Relaxed surfaces of Cu2MgIn2S5 (Cm)

Miller indices refer to the conventional cell with roughly a = 20.6 Å, b = 4.0 Å, c = 5.6 Å, beta = 105.6°. A slab's termination, or an adsorbate's site, needn't be the most stable one. Unless it was free, the lattice is the bulk crystal's, which may come from another functional.

A (100) slab (4 Cu, 4 In, 2 Mg and 10 S atoms), relaxed in r2SCAN with the first 8 atoms held:
20
Lattice="3.9547 0 0 0 5.5127 0 0 0 32.1652" pbc="T T F"
S 0 1.594 13.15
Cu 1.977 2.781 13.181
In 0 0.081 15.077
S 1.977 4.071 15.123
Cu 1.977 2.807 17.043
S 0 1.609 17.081
S 1.977 4.104 18.998
In 0 0.135 19.054
S 1.977 4.361 7.118
Cu 0 5.185 7.677
In 1.977 2.956 9.082
S 0 1.392 9.167
Mg 0 0.065 11.258
S 1.977 4.153 11.292
Mg 1.977 2.837 21.1
S 0 1.391 21.213
S 1.977 4.306 23.044
Cu 0 0.048 23.161
In 1.977 2.451 24.632
S 0 1.12 25.221
